Relaxed crystal structures

Li2NiSb (F-43m), relaxed in r2SCAN:
{"group": "F-43m", "cell": {"a": 6.105}, "sites": [["Li", "4a", 0, 0, 0], ["Li", "4c", 0.25, 0.25, 0.25], ["Ni", "4b", 0.5, 0.5, 0.5], ["Sb", "4d", 0.75, 0.75, 0.75]]}

Cu2NiSn (F-43m), relaxed in r2SCAN:
{"group": "F-43m", "cell": {"a": 5.991}, "sites": [["Cu", "4a", 0, 0, 0], ["Cu", "4c", 0.25, 0.25, 0.25], ["Ni", "4b", 0.5, 0.5, 0.5], ["Sn", "4d", 0.75, 0.75, 0.75]]}

WNiOs2 (Cmcm), relaxed in r2SCAN:
{"group": "Cmcm", "cell": {"a": 5.433, "b": 9.219, "c": 4.327}, "sites": [["W", "4c", 0, 0.335, 0.25], ["Ni", "4c", 0, 0.8327, 0.25], ["Os", "8g", 0.2413, 0.0836, 0.25]]}

NiCu2Au (P4/mmm), relaxed in r2SCAN:
{"group": "P4/mmm", "cell": {"a": 3.72, "c": 3.673}, "sites": [["Au", "1a", 0, 0, 0], ["Ni", "1c", 0.5, 0.5, 0], ["Cu", "2e", 0, 0.5, 0.5]]}

NiCuAu2 (P4/mmm), relaxed in r2SCAN:
{"group": "P4/mmm", "cell": {"a": 4.435, "c": 2.886}, "sites": [["Cu", "1a", 0, 0, 0], ["Ni", "1c", 0.5, 0.5, 0], ["Au", "2e", 0, 0.5, 0.5]]}

NiCuAu2 (Fm-3m), relaxed in r2SCAN:
{"group": "Fm-3m", "cell": {"a": 6.1}, "sites": [["Ni", "4a", 0, 0, 0], ["Cu", "4b", 0.5, 0.5, 0.5], ["Au", "8c", 0.25, 0.25, 0.25]]}

NiPdCu2 (Fm-3m), relaxed in r2SCAN:
{"group": "Fm-3m", "cell": {"a": 5.795}, "sites": [["Ni", "4a", 0, 0, 0], ["Pd", "4b", 0.5, 0.5, 0.5], ["Cu", "8c", 0.25, 0.25, 0.25]]}

ReNiRu2 (Cmcm), relaxed in r2SCAN:
{"group": "Cmcm", "cell": {"a": 5.371, "b": 9.126, "c": 4.246}, "sites": [["Re", "4c", 0, 0.3326, 0.25], ["Ni", "4c", 0, 0.8334, 0.25], ["Ru", "8g", 0.2449, 0.088, 0.25]]}

ReNiRu2 (Pmm2), relaxed in r2SCAN:
{"group": "Pmm2", "cell": {"a": 2.723, "b": 4.198, "c": 4.605}, "sites": [["Ni", "1a", 0, 0, 0], ["Re", "1b", 0, 0.5, 0.3278], ["Ru", "1c", 0.5, 0, 0.5058], ["Ru", "1d", 0.5, 0.5, 0.8545]]}

NiRuIr2 (I4/mmm), relaxed in r2SCAN:
{"group": "I4/mmm", "cell": {"a": 3.734, "c": 7.576}, "sites": [["Ni", "2a", 0, 0, 0], ["Ru", "2b", 0, 0, 0.5], ["Ir", "4d", 0, 0.5, 0.25]]}

NiRuIr2 (I4/mmm), relaxed in PBEsol:
{"group": "I4/mmm", "cell": {"a": 3.721, "c": 7.542}, "sites": [["Ni", "2a", 0, 0, 0], ["Ru", "2b", 0, 0, 0.5], ["Ir", "4d", 0, 0.5, 0.25]]}
